Relaxed structures from a DFT study of rock-salt MgO with 1 Be for Mg in 16 formula units; (001) film at 0% biaxial strain

They can include metastable forms, forms that only their symmetry keeps from distorting, and reference structures, such as a clean host or a free molecule. Many lattices were held, and may come from another functional. Learned potentials proposed many of the starting structures, and made any amorphous part.

A crystal, started in the rock salt structure (BeMg15O16), relaxed in PBEsol while clamped as a (001) film:
{"group": "R3m", "cell": {"a": 11.849, "c": 7.295}, "sites": [["Be", "3a", 0, 0, 0.1782], ["Mg", "9b", 0.0849, 0.1698, 0.9135], ["Mg", "9b", 0.1631, 0.0815, 0.578], ["Mg", "9b", 0.1669, 0.3339, 0.5854], ["Mg", "18c", 0.0023, 0.2487, 0.2564], ["O", "3a", 0, 0, 0.7514], ["O", "9b", 0.0859, 0.1717, 0.423], ["O", "9b", 0.1523, 0.0762, 0.0928], ["O", "9b", 0.1668, 0.3336, 0.0852], ["O", "18c", 0.0017, 0.2516, 0.7553]]}

A crystal, started in the rock salt structure (BeMg15O16), relaxed in r2SCAN+rVV10 while clamped as a (001) film:
{"group": "R3m", "cell": {"a": 11.786, "c": 7.258}, "sites": [["Be", "3a", 0, 0, 0.1754], ["Mg", "9b", 0.0851, 0.1701, 0.9133], ["Mg", "9b", 0.163, 0.0815, 0.5782], ["Mg", "9b", 0.167, 0.334, 0.5856], ["Mg", "18c", 0.0024, 0.2487, 0.2567], ["O", "3a", 0, 0, 0.7516], ["O", "9b", 0.086, 0.1721, 0.4235], ["O", "9b", 0.1526, 0.0763, 0.0923], ["O", "9b", 0.1668, 0.3336, 0.0854], ["O", "18c", 0.0017, 0.2517, 0.7554]]}

A crystal, started in the rock salt structure (BeMg15O16), relaxed in LDA while clamped as a (001) film:
{"group": "R3m", "cell": {"a": 11.709, "c": 7.205}, "sites": [["Be", "3a", 0, 0, 0.183], ["Mg", "9b", 0.0847, 0.1694, 0.9141], ["Mg", "9b", 0.1633, 0.0816, 0.5783], ["Mg", "9b", 0.167, 0.3339, 0.5854], ["Mg", "18c", 0.0021, 0.2486, 0.2559], ["O", "3a", 0, 0, 0.7517], ["O", "9b", 0.0855, 0.171, 0.4222], ["O", "9b", 0.1528, 0.0764, 0.093], ["O", "9b", 0.1667, 0.3335, 0.0851], ["O", "18c", 0.0015, 0.2515, 0.7549]]}
